Relaxed structures from a DFT study of one HF molecule in hydrogenated amorphous silicon carbonitride (SiCN:H) with 39% H (modelled as Si36N22C28H54)

They can include metastable forms, forms that only their symmetry keeps from distorting, and reference structures, such as a clean host or a free molecule. Many lattices were held, and may come from another functional. Learned potentials proposed many of the starting structures, and made any amorphous part.

A cell of the film with one added HF (28 C, 1 F, 55 H, 22 N and 36 Si atoms), relaxed in r2SCAN+rVV10:
142
Lattice="11.2074 -0.1609 0 -0.1613 11.5685 -0.4409 -0.002 -0.445 11.0987" pbc="T T T"
C 0.999 7.952 -0.191
C 5.539 8.344 -0.249
Si 3.721 2.123 -0.017
H 0.086 8.495 0.099
N 3.311 3.834 0.222
N 8.118 6.81 0.19
C 5.605 2.389 0.347
N 6.535 10.953 0.255
Si 4.655 6.852 0.414
Si 7.454 5.252 0.555
H 6.269 0.295 0.746
H 2.025 4.377 0.747
N 5.699 5.45 0.714
H 1.515 7.611 0.699
H 10.061 10.578 0.702
N 9.052 10.536 0.82
Si 2.845 11.018 0.849
F 1.149 4.862 0.94
H 8.599 7.278 0.954
Si 5.789 9.641 1.013
Si 4.871 3.988 1.091
H 5.866 1.808 1.241
N 3.172 1.19 1.329
H 0.626 11.252 1.431
H 3.025 8.09 1.738
N 4.282 10.232 1.667
C 3.669 7.233 1.928
H 0.316 2.163 1.953
N 7.045 9.085 2.047
C 1.41 10.725 1.981
H 1.122 9.669 2.067
C 8.099 4.65 2.2
H 9.194 4.595 2.224
H 3.033 6.371 2.154
H 7.718 3.64 2.412
Si 8.552 9.85 2.369
H 0.573 4.66 2.583
H 6.889 8.223 2.565
H 10.442 10.979 2.624
H 9.508 8.749 2.681
C 4.213 3.622 2.771
H 4.271 7.473 2.801
Si 3.456 1.913 2.948
H 3.472 4.401 2.993
H 7.765 5.302 3.017
H 5.738 1.245 3.319
Si 4.464 10.72 3.341
Si 0.419 2.506 3.398
N 0.403 4.214 3.49
H 4.969 3.68 3.556
H 1.285 7.159 3.746
C 4.788 0.962 3.793
H 5.786 7.436 3.858
N 8.479 10.812 3.923
C 1.982 1.729 4.116
H 9.392 2.112 4.068
Si 1.754 -0.188 4.178
H 3.877 6.096 4.151
N 10.279 1.661 4.295
N 5.813 10.075 4.301
N 2.981 10.51 4.259
Si 10.222 -0.069 4.375
H 7.183 1.895 4.68
C 1.342 6.797 4.784
H 5.173 4.68 4.918
Si 5.742 8.449 4.949
N 0.237 11.113 4.85
Si 0.539 5.096 4.952
Si 7.127 11.064 5.021
H 9.419 5.731 5.057
Si 3.162 6.775 5.23
H 8.195 8.191 5.302
H 0.781 7.519 5.392
Si 5.015 1.27 5.611
C 6.873 1.349 5.58
C 10.063 5.142 5.723
C 4.042 8.368 5.778
Si 2.231 2.528 5.86
H 9.598 4.159 5.856
C 7.329 7.944 5.934
Si 3.416 10.164 5.89
N 1.57 4.143 5.976
H 7.329 4.545 6.029
H 7.271 6.851 6.027
Si 4.905 4.37 6.339
C 4.05 2.642 6.442
H 9.547 1.896 6.571
N 4.695 -0.097 6.721
H 10.084 5.64 6.699
C 3.708 5.795 6.843
H 0.197 2.156 6.9
C 6.733 4.142 6.859
C 7.309 10.646 6.914
Si 0.756 -0.138 6.998
C 1.15 1.664 7.144
Si 7.252 2.336 7.115
C 2.08 10.415 7.164
H 1.638 9.427 7.319
Si 2.092 5.013 7.382
Si 4.208 7.498 7.402
H 10.157 9.711 7.446
C 8.999 1.864 7.519
H 1.132 6.123 7.645
Si 7.204 8.855 7.563
H 7.002 4.74 7.738
C 10.349 10.774 7.654
Si 5.872 -0.181 8.012
N 5.686 8.125 8.036
Si 8.852 0.116 8.226
Si 4.476 2.262 8.267
H 9.533 2.474 8.258
C 6.174 1.586 8.456
H 0.713 8.78 8.732
H 10.789 10.781 8.667
Si 1.605 2.261 8.83
N 2.082 3.953 8.767
N 3.279 8.116 8.784
Si 2.974 11.017 8.772
N 4.704 3.831 8.965
C 4.788 10.585 8.984
H 6.946 6.234 9.165
H 9.139 8.581 9.234
C 3.157 1.316 9.348
H 5.628 4.084 9.295
C 8.063 8.809 9.326
H 7.975 4.064 9.366
Si 4.819 8.775 9.373
H 3.294 6.634 9.665
Si 1.841 8.605 9.674
H 0.497 2.082 9.811
Si 3.351 4.338 9.866
C 8.384 0.445 10.065
Si 7 1.862 10.128
Si 7.225 7.316 10.146
H 5.175 -0.366 10.297
C 7.917 3.533 10.325
N 2.385 10.169 10.283
N 3.489 5.912 10.363
H 0.67 6.605 10.374
H 9.293 0.913 10.487
Si 8.021 10.375 10.531
H 8.973 3.305 10.553

A cell of the film with one added HF (28 C, 1 F, 55 H, 22 N and 36 Si atoms), relaxed in r2SCAN+rVV10:
142
Lattice="11.2074 -0.1609 0 -0.1613 11.5685 -0.4409 -0.002 -0.445 11.0987" pbc="T T T"
C 0.989 7.954 -0.185
C 5.529 8.328 -0.249
Si 3.722 2.125 -0.01
H 0.083 8.506 0.107
N 3.318 3.81 0.235
N 8.115 6.811 0.2
N 6.48 10.937 0.187
C 5.61 2.375 0.35
Si 4.637 6.837 0.417
Si 7.441 5.255 0.582
N 5.687 5.446 0.708
H 1.515 7.622 0.703
H 6.312 0.301 0.833
H 9.993 10.825 0.762
N 8.981 10.775 0.881
Si 2.854 11.011 0.854
H 8.535 7.294 0.99
Si 5.78 9.634 0.999
Si 4.86 3.975 1.082
H 5.908 1.82 1.25
N 3.187 1.174 1.336
H 0.632 11.24 1.437
N 4.286 10.214 1.677
H 8.712 0.687 1.761
H 3.011 8.071 1.765
H 0.366 2.153 1.913
C 3.67 7.223 1.943
F 8.341 1.582 2.02
N 7.066 9.112 2.026
C 1.418 10.715 1.989
H 1.129 9.66 2.079
H 3.058 6.347 2.183
H 9.145 4.627 2.308
C 8.056 4.749 2.267
Si 8.552 9.89 2.396
H 0.47 4.687 2.544
H 7.619 3.791 2.576
H 6.907 8.262 2.565
H 9.53 8.782 2.578
H 10.432 10.889 2.651
C 4.26 3.605 2.784
H 4.282 7.471 2.808
Si 3.49 1.905 2.945
H 3.528 4.383 3.032
H 7.76 5.505 3.007
H 5.765 1.23 3.326
Si 4.48 10.709 3.347
Si 0.471 2.481 3.361
N 0.513 4.203 3.435
H 5.041 3.642 3.545
H 1.304 7.188 3.75
C 4.812 0.946 3.796
H 9.432 2.013 3.854
H 5.814 7.431 3.864
N 8.497 10.801 3.958
C 2.011 1.719 4.113
Si 1.777 -0.193 4.182
N 10.309 1.643 4.231
H 3.895 6.09 4.16
N 5.833 10.062 4.303
N 2.995 10.496 4.262
Si 10.246 -0.081 4.385
H 7.206 1.88 4.684
C 1.359 6.797 4.777
H 5.176 4.682 4.937
Si 0.571 5.089 4.915
H 9.443 5.723 4.947
N 0.258 11.108 4.852
Si 5.757 8.44 4.96
Si 7.128 11.064 5.04
Si 3.176 6.769 5.235
H 8.211 8.191 5.326
H 0.79 7.499 5.402
Si 5.024 1.268 5.612
C 6.881 1.347 5.587
C 10.064 5.115 5.616
H 9.595 4.129 5.702
C 4.057 8.361 5.785
Si 2.243 2.52 5.857
Si 3.427 10.158 5.896
N 1.571 4.134 5.964
H 7.291 6.846 6.048
C 7.344 7.94 5.953
H 7.333 4.561 6.055
C 4.054 2.637 6.444
Si 4.905 4.368 6.357
H 9.539 1.911 6.553
H 10.053 5.585 6.606
N 4.703 -0.101 6.718
C 3.697 5.79 6.849
H 0.201 2.146 6.89
C 6.734 4.145 6.877
C 7.307 10.645 6.926
Si 0.768 -0.143 7
C 1.156 1.66 7.139
Si 7.251 2.339 7.12
C 2.085 10.407 7.165
H 1.643 9.418 7.317
Si 2.081 5.001 7.386
Si 4.209 7.487 7.41
H 10.156 9.708 7.429
C 9.004 1.868 7.509
H 1.111 6.109 7.631
Si 7.2 8.857 7.575
C 10.351 10.77 7.644
H 6.997 4.725 7.77
Si 5.868 -0.172 8.02
N 5.689 8.117 8.047
Si 8.856 0.12 8.213
H 9.543 2.472 8.248
Si 4.47 2.272 8.277
C 6.171 1.597 8.464
H 0.713 8.774 8.736
H 10.785 10.771 8.66
Si 1.599 2.251 8.832
N 2.048 3.95 8.78
N 3.278 8.106 8.786
Si 2.971 11.017 8.774
N 4.663 3.854 8.954
C 4.778 10.582 8.978
H 6.969 6.232 9.157
H 9.14 8.578 9.248
H 5.581 4.091 9.318
C 3.151 1.312 9.351
H 8.025 4.062 9.412
Si 4.812 8.775 9.376
C 8.065 8.807 9.352
H 3.291 6.604 9.66
Si 1.844 8.601 9.674
H 0.477 2.052 9.797
Si 3.308 4.314 9.913
C 8.382 0.447 10.04
Si 6.997 1.866 10.144
Si 7.216 7.305 10.152
H 5.167 -0.376 10.295
N 2.388 10.159 10.288
C 7.931 3.526 10.367
N 3.444 5.903 10.388
H 0.653 6.615 10.372
H 9.286 0.906 10.48
Si 7.976 10.391 10.491
H 8.973 3.273 10.627

A cell of the film with one added HF (28 C, 1 F, 55 H, 22 N and 36 Si atoms), relaxed in r2SCAN+rVV10:
142
Lattice="11.2074 -0.1609 0 -0.1613 11.5685 -0.4409 -0.002 -0.445 11.0987" pbc="T T T"
C 5.529 8.335 -0.246
C 1.023 7.972 -0.146
Si 3.722 2.133 -0.01
N 8.152 6.792 0.115
H 0.111 8.517 0.145
N 3.33 3.82 0.238
N 6.539 10.938 0.259
C 5.622 2.375 0.355
Si 4.639 6.843 0.415
Si 7.436 5.234 0.535
H 6.264 0.277 0.742
N 5.702 5.452 0.707
H 1.567 7.673 0.743
H 10.064 10.555 0.69
N 9.056 10.518 0.811
H 8.517 7.3 0.922
Si 2.855 11.019 0.854
Si 5.794 9.629 1.021
Si 4.869 3.979 1.085
H 5.894 1.797 1.249
N 3.193 1.184 1.337
H 0.635 11.256 1.429
N 4.288 10.216 1.676
H 3.046 8.074 1.806
H 0.367 2.194 1.909
C 3.69 7.21 1.953
N 7.061 9.063 2.044
C 1.418 10.73 1.984
H 1.126 9.676 2.074
H 9.201 4.628 2.207
C 8.107 4.689 2.188
H 3.065 6.339 2.179
H 7.722 3.689 2.436
Si 8.561 9.852 2.37
H 0.559 4.724 2.562
H 6.877 8.244 2.62
H 10.441 10.969 2.614
H 9.519 8.755 2.694
C 4.274 3.61 2.788
H 4.318 7.423 2.815
Si 3.484 1.915 2.947
H 3.555 4.397 3.045
H 7.783 5.366 2.989
H 5.75 1.227 3.328
Si 4.467 10.712 3.348
Si 0.463 2.515 3.359
N 0.483 4.235 3.447
H 5.057 3.635 3.548
C 4.798 0.95 3.8
H 1.277 7.208 3.776
H 5.792 7.432 3.872
N 8.481 10.833 3.914
H 9.415 2.129 3.995
C 1.999 1.738 4.109
Si 1.762 -0.179 4.177
N 10.301 1.682 4.234
H 3.861 6.091 4.169
N 5.821 10.067 4.301
N 2.98 10.507 4.263
Si 10.228 -0.051 4.355
H 7.179 1.902 4.685
C 1.337 6.814 4.802
N 0.236 11.132 4.842
H 5.158 4.694 4.939
Si 0.552 5.105 4.941
H 9.431 5.75 5.014
Si 5.742 8.447 4.962
Si 7.128 11.07 5.02
Si 3.156 6.777 5.249
H 8.194 8.191 5.312
H 0.772 7.513 5.433
Si 5.013 1.271 5.616
C 6.872 1.353 5.585
H 9.58 4.128 5.713
C 10.052 5.115 5.658
C 4.043 8.369 5.789
Si 2.233 2.534 5.861
C 7.328 7.944 5.942
Si 3.413 10.164 5.896
N 1.565 4.147 5.974
H 7.322 4.55 6.033
H 7.275 6.851 6.042
C 4.047 2.642 6.446
Si 4.896 4.376 6.36
H 9.539 1.899 6.565
N 4.694 -0.098 6.721
H 10.046 5.544 6.668
H 0.196 2.16 6.9
C 6.73 4.147 6.866
C 3.69 5.798 6.859
C 7.306 10.651 6.912
Si 0.754 -0.133 6.995
C 1.149 1.668 7.143
Si 7.249 2.341 7.12
C 2.075 10.417 7.167
H 1.631 9.43 7.328
Si 2.069 5.013 7.4
Si 4.201 7.497 7.415
H 10.156 9.709 7.437
C 8.998 1.866 7.518
Si 7.201 8.863 7.562
C 10.347 10.773 7.647
H 7.01 4.74 7.744
H 1.104 6.118 7.65
Si 5.869 -0.174 8.013
N 5.683 8.128 8.048
Si 8.852 0.117 8.223
H 9.537 2.482 8.248
Si 4.466 2.275 8.276
C 6.166 1.593 8.459
H 10.788 10.777 8.659
Si 1.596 2.258 8.836
N 2.053 3.952 8.786
N 3.275 8.119 8.794
H 0.706 8.776 8.756
Si 2.97 11.024 8.776
N 4.67 3.854 8.954
C 4.786 10.592 8.987
H 6.92 6.217 9.14
H 9.123 8.546 9.226
H 5.591 4.094 9.304
C 8.054 8.804 9.318
C 3.152 1.319 9.354
H 7.986 4.042 9.356
F 9.917 5.829 9.357
Si 4.808 8.785 9.378
H 3.289 6.614 9.663
Si 1.841 8.61 9.689
H 0.481 2.049 9.805
Si 3.315 4.319 9.91
C 8.384 0.435 10.062
Si 6.997 1.85 10.13
H 9.325 6.004 10.126
Si 7.176 7.32 10.097
H 5.167 -0.355 10.298
C 7.92 3.519 10.319
N 2.391 10.174 10.289
N 3.455 5.907 10.384
H 0.688 6.626 10.427
H 9.292 0.903 10.486
H 8.976 3.292 10.547
Si 8.02 10.365 10.526

A cell of the film with one added HF (28 C, 1 F, 55 H, 22 N and 36 Si atoms), relaxed in r2SCAN+rVV10:
142
Lattice="11.2074 -0.1609 0 -0.1613 11.5685 -0.4409 -0.002 -0.445 11.0987" pbc="T T T"
C 1.017 7.978 -0.198
C 5.559 8.319 -0.246
Si 3.718 2.126 -0.018
H 0.097 8.515 0.08
N 3.314 3.809 0.223
N 6.543 10.93 0.239
H 9.664 6.163 0.334
N 8.122 6.794 0.274
C 5.612 2.376 0.358
Si 4.628 6.847 0.413
Si 7.391 5.212 0.597
F 10.436 5.607 0.579
N 5.661 5.447 0.716
H 1.519 7.643 0.704
H 10.073 10.577 0.704
H 6.292 0.278 0.765
N 9.064 10.536 0.823
Si 2.865 11.013 0.848
Si 5.809 9.626 1.017
Si 4.835 3.975 1.088
H 8.201 7.342 1.137
N 3.193 1.177 1.333
H 5.878 1.795 1.251
H 0.644 11.233 1.425
N 4.306 10.218 1.672
H 3.011 8.091 1.765
H 0.34 2.163 1.912
C 3.665 7.239 1.938
C 1.43 10.712 1.98
N 7.076 9.074 2.055
H 1.144 9.656 2.071
H 3.046 6.367 2.174
H 9.053 4.5 2.321
C 7.964 4.591 2.263
Si 8.579 9.863 2.38
H 7.53 3.599 2.457
H 0.294 4.716 2.548
H 10.453 10.982 2.618
H 6.855 8.307 2.688
H 9.538 8.768 2.7
C 4.231 3.615 2.786
H 4.282 7.479 2.801
Si 3.48 1.91 2.943
H 3.48 4.383 3.013
H 7.617 5.254 3.067
H 5.759 1.245 3.325
Si 4.485 10.718 3.343
Si 0.464 2.511 3.354
N 0.513 4.23 3.416
H 4.999 3.672 3.558
H 1.315 7.202 3.745
C 4.809 0.958 3.795
H 5.81 7.446 3.865
N 8.496 10.834 3.926
H 9.422 2.128 4.021
C 2 1.728 4.102
Si 1.771 -0.189 4.172
H 3.911 6.104 4.156
N 10.31 1.683 4.254
N 5.838 10.075 4.302
N 2.999 10.511 4.259
Si 10.242 -0.048 4.365
H 7.201 1.904 4.692
C 1.372 6.814 4.773
N 0.25 11.12 4.842
H 5.19 4.686 4.936
Si 0.579 5.107 4.901
H 9.449 5.737 4.92
Si 5.761 8.455 4.964
Si 7.144 11.074 5.028
Si 3.187 6.78 5.231
H 8.217 8.203 5.309
H 0.806 7.517 5.399
Si 5.027 1.274 5.613
C 6.886 1.357 5.591
C 10.073 5.151 5.607
H 9.605 4.168 5.733
Si 2.242 2.528 5.848
C 4.066 8.372 5.788
N 1.576 4.145 5.948
C 7.353 7.949 5.94
Si 3.433 10.167 5.892
H 7.3 6.854 6.027
H 7.341 4.564 6.058
C 4.056 2.642 6.441
Si 4.911 4.372 6.356
H 9.553 1.91 6.577
H 10.065 5.656 6.58
N 4.713 -0.096 6.72
C 3.706 5.797 6.843
H 0.205 2.154 6.885
C 6.74 4.15 6.88
C 7.323 10.649 6.923
Si 0.769 -0.136 6.991
C 1.16 1.666 7.132
Si 7.259 2.344 7.127
C 2.093 10.416 7.159
H 1.652 9.427 7.311
Si 2.086 5.007 7.374
Si 4.223 7.492 7.409
H 10.168 9.715 7.444
C 9.008 1.872 7.527
H 1.118 6.115 7.624
Si 7.222 8.853 7.57
C 10.363 10.779 7.651
H 6.999 4.734 7.769
Si 5.884 -0.173 8.017
N 5.712 8.104 8.049
Si 8.866 0.121 8.231
Si 4.474 2.275 8.274
H 9.545 2.48 8.266
C 6.176 1.597 8.466
H 0.738 8.784 8.724
H 10.808 10.785 8.662
Si 1.603 2.255 8.824
N 2.058 3.951 8.764
N 3.301 8.117 8.788
Si 2.988 11.021 8.768
N 4.67 3.856 8.951
C 4.802 10.582 8.982
H 7.049 6.207 9.163
H 9.164 8.576 9.239
C 3.159 1.314 9.343
H 5.587 4.091 9.317
C 8.087 8.797 9.337
H 7.991 4.069 9.399
Si 4.84 8.772 9.375
H 3.285 6.611 9.653
Si 1.863 8.616 9.67
H 0.488 2.055 9.793
Si 3.309 4.318 9.904
C 8.395 0.444 10.069
Si 6.999 1.86 10.142
Si 7.242 7.299 10.148
H 5.186 -0.367 10.295
N 2.406 10.175 10.28
C 7.917 3.534 10.356
N 3.45 5.908 10.376
H 0.699 6.63 10.368
H 9.302 0.915 10.493
Si 8.037 10.372 10.531
H 8.967 3.312 10.609

A cell of the film with one added HF (28 C, 1 F, 55 H, 22 N and 36 Si atoms), relaxed in r2SCAN+rVV10:
142
Lattice="11.2074 -0.1609 0 -0.1613 11.5685 -0.4409 -0.002 -0.445 11.0987" pbc="T T T"
C 0.998 7.966 -0.185
C 5.54 8.347 -0.25
Si 3.728 2.142 -0.011
H 0.09 8.512 0.112
N 3.329 3.827 0.234
N 8.124 6.823 0.199
N 6.533 10.963 0.261
C 5.624 2.39 0.352
Si 4.651 6.854 0.413
Si 7.45 5.264 0.555
H 6.254 0.3 0.742
N 5.701 5.459 0.708
H 1.527 7.628 0.701
H 10.061 10.611 0.701
N 9.054 10.555 0.822
Si 2.86 11.024 0.855
H 8.566 7.301 0.979
Si 5.793 9.645 1.014
Si 4.869 3.991 1.082
H 5.901 1.816 1.247
N 3.202 1.188 1.335
H 0.636 11.259 1.433
N 4.288 10.225 1.678
H 3.022 8.078 1.767
H 0.409 2.166 1.879
C 3.686 7.233 1.942
N 7.053 9.098 2.049
C 1.421 10.733 1.985
H 1.131 9.678 2.071
H 9.186 4.613 2.243
C 8.091 4.66 2.204
H 3.077 6.354 2.182
H 7.713 3.648 2.409
Si 8.561 9.868 2.371
H 0.659 4.698 2.518
H 6.902 8.236 2.567
H 10.444 10.907 2.632
H 9.499 8.751 2.689
C 4.276 3.616 2.785
H 4.297 7.481 2.807
Si 3.498 1.916 2.944
H 3.552 4.398 3.045
H 7.744 5.306 3.021
H 5.768 1.232 3.328
Si 0.489 2.498 3.328
Si 4.477 10.72 3.348
N 0.522 4.219 3.402
H 5.061 3.646 3.542
C 4.814 0.956 3.799
H 1.275 7.207 3.761
H 9.43 2.094 3.91
H 5.813 7.435 3.885
N 8.488 10.836 3.925
C 2.014 1.732 4.105
Si 1.771 -0.179 4.18
N 10.315 1.666 4.186
H 3.881 6.106 4.16
N 5.829 10.077 4.313
N 2.992 10.514 4.264
Si 10.24 -0.063 4.355
H 7.194 1.911 4.689
C 1.339 6.802 4.782
N 0.246 11.137 4.849
H 5.168 4.701 4.934
Si 0.572 5.085 4.898
H 9.429 5.69 4.982
Si 5.736 8.46 4.963
Si 7.138 11.083 5.028
Si 3.158 6.781 5.235
H 8.151 8.233 5.242
H 0.762 7.482 5.422
H 9.599 4.002 5.49
Si 5.025 1.279 5.616
C 6.883 1.365 5.589
C 10.045 4.999 5.573
C 4.042 8.375 5.783
Si 2.246 2.534 5.851
C 7.346 7.956 5.946
Si 3.42 10.175 5.898
N 1.581 4.147 5.954
H 7.331 4.567 6.042
H 7.284 6.86 6.008
C 4.057 2.649 6.442
Si 4.901 4.384 6.354
H 9.545 1.913 6.566
H 10.005 5.307 6.621
H 9.292 7.671 6.552
N 4.705 -0.089 6.723
C 3.692 5.806 6.848
H 0.209 2.169 6.891
C 6.733 4.163 6.87
F 10.161 7.715 6.922
C 7.321 10.664 6.92
Si 0.762 -0.12 7.001
C 1.163 1.679 7.135
Si 7.254 2.357 7.122
C 2.083 10.426 7.167
H 1.632 9.44 7.317
Si 2.075 5.016 7.382
Si 4.201 7.503 7.408
C 9.003 1.886 7.519
H 1.097 6.113 7.625
Si 7.198 8.885 7.583
H 10.225 9.757 7.587
C 10.376 10.837 7.695
H 6.997 4.753 7.754
Si 5.877 -0.16 8.018
N 5.687 8.133 8.033
Si 8.866 0.141 8.236
H 9.546 2.499 8.249
Si 4.473 2.284 8.275
C 6.174 1.608 8.461
H 0.717 8.804 8.744
H 10.832 10.956 8.696
Si 1.606 2.266 8.828
N 2.055 3.964 8.779
N 3.283 8.124 8.79
Si 2.978 11.029 8.776
N 4.671 3.866 8.95
C 4.795 10.595 8.985
H 6.969 6.25 9.162
H 9.133 8.603 9.225
H 5.589 4.106 9.31
C 8.059 8.829 9.335
C 3.159 1.325 9.352
H 7.982 4.08 9.368
Si 4.821 8.785 9.375
H 3.294 6.623 9.664
Si 1.845 8.62 9.676
H 0.488 2.067 9.795
Si 3.317 4.33 9.909
C 8.385 0.463 10.071
Si 7.003 1.877 10.134
Si 7.231 7.329 10.151
H 5.176 -0.356 10.299
C 7.925 3.548 10.327
N 2.399 10.177 10.29
N 3.458 5.918 10.386
H 0.663 6.631 10.365
H 9.293 0.928 10.498
Si 8.018 10.394 10.536
H 8.98 3.317 10.554

A cell of the film with one added HF (28 C, 1 F, 55 H, 22 N and 36 Si atoms), relaxed in r2SCAN+rVV10:
142
Lattice="11.2074 -0.1609 0 -0.1613 11.5685 -0.4409 -0.002 -0.445 11.0987" pbc="T T T"
C 0.978 7.924 -0.183
C 5.527 8.315 -0.226
Si 3.7 2.108 0.008
H 0.067 8.468 0.11
N 3.302 3.794 0.249
N 8.102 6.786 0.221
N 6.529 10.925 0.28
C 5.595 2.353 0.377
Si 4.634 6.824 0.436
Si 7.426 5.23 0.584
N 5.676 5.424 0.737
H 1.501 7.584 0.704
H 10.057 10.525 0.702
H 6.25 0.262 0.759
N 9.049 10.531 0.832
Si 2.843 10.984 0.87
H 8.528 7.269 1.008
Si 5.785 9.611 1.036
Si 4.839 3.958 1.106
H 5.868 1.775 1.27
N 3.164 1.152 1.353
H 0.609 11.145 1.439
N 4.279 10.2 1.695
H 2.989 8.049 1.759
H 0.286 2.12 1.957
C 3.658 7.213 1.956
C 1.41 10.662 2.002
N 7.05 9.064 2.07
H 1.163 9.597 2.109
C 8.066 4.627 2.233
H 3.055 6.334 2.206
H 9.161 4.58 2.27
H 7.69 3.613 2.435
Si 8.542 9.858 2.379
H 0.588 4.693 2.536
H 6.89 8.222 2.618
H 10.465 11.16 2.608
H 9.537 8.801 2.707
C 4.221 3.588 2.804
H 4.26 7.483 2.821
Si 3.459 1.885 2.961
H 3.487 4.368 3.04
H 7.72 5.271 3.052
H 5.733 1.219 3.347
Si 0.443 2.503 3.387
N 0.51 4.216 3.428
Si 4.462 10.697 3.365
H 4.991 3.631 3.575
H 1.357 7.157 3.721
Si 1.586 11.354 3.743
C 4.782 0.936 3.82
H 5.789 7.439 3.87
N 8.474 10.865 3.908
C 1.971 1.698 4.124
H 9.425 2.246 4.189
H 3.983 6.089 4.181
N 5.82 10.064 4.321
N 2.968 10.488 4.282
Si 10.195 0.025 4.37
N 10.302 1.752 4.355
H 7.167 1.894 4.709
C 1.416 6.772 4.75
Si 0.588 5.102 4.91
H 9.482 5.784 4.922
N 0.195 11.092 4.864
H 5.181 4.636 4.954
Si 5.752 8.439 4.974
Si 7.126 11.064 5.039
H 10.831 9.432 5.09
Si 3.211 6.75 5.232
H 8.206 8.155 5.35
H 0.842 7.476 5.362
F 10.403 8.597 5.398
Si 5.005 1.251 5.637
C 6.863 1.344 5.609
C 10.085 5.176 5.607
H 9.592 4.207 5.739
C 4.052 8.354 5.799
Si 2.225 2.512 5.871
Si 3.411 10.141 5.913
N 1.562 4.126 5.971
C 7.322 7.924 5.957
H 7.327 4.545 6.083
H 7.248 6.832 6.058
Si 4.901 4.346 6.376
C 4.036 2.619 6.465
H 9.538 1.904 6.608
H 10.093 5.69 6.575
N 4.688 -0.119 6.741
H 0.186 2.149 6.91
C 6.726 4.13 6.904
C 3.704 5.775 6.857
C 7.308 10.633 6.933
Si 0.748 -0.137 7.04
Si 7.238 2.326 7.149
C 1.139 1.658 7.152
C 2.066 10.396 7.178
H 1.613 9.411 7.33
Si 2.081 4.995 7.39
Si 4.206 7.478 7.422
H 10.183 9.716 7.543
C 8.986 1.858 7.553
H 1.117 6.104 7.638
Si 7.202 8.835 7.581
C 10.352 10.788 7.708
H 6.98 4.718 7.793
Si 5.864 -0.197 8.034
N 5.682 8.106 8.063
Si 8.843 0.107 8.254
Si 4.455 2.25 8.296
H 9.515 2.466 8.297
C 6.154 1.573 8.483
H 0.706 8.758 8.746
H 10.797 10.856 8.718
Si 1.589 2.246 8.847
N 2.045 3.941 8.788
N 3.273 8.092 8.802
Si 2.962 10.997 8.793
N 4.658 3.83 8.975
C 4.777 10.565 9.005
H 6.949 6.21 9.183
H 5.577 4.068 9.334
H 9.132 8.558 9.255
C 8.056 8.789 9.349
C 3.135 1.293 9.369
H 7.966 4.042 9.4
Si 4.811 8.755 9.396
H 3.29 6.591 9.677
Si 1.834 8.58 9.685
H 0.467 2.05 9.811
Si 3.303 4.3 9.926
C 8.366 0.429 10.087
Si 6.979 1.841 10.158
Si 7.214 7.292 10.166
H 5.157 -0.381 10.316
N 2.377 10.139 10.304
C 7.901 3.511 10.358
N 3.446 5.888 10.403
H 0.647 6.589 10.364
H 9.273 0.895 10.515
Si 8.01 10.357 10.546
H 8.953 3.277 10.592
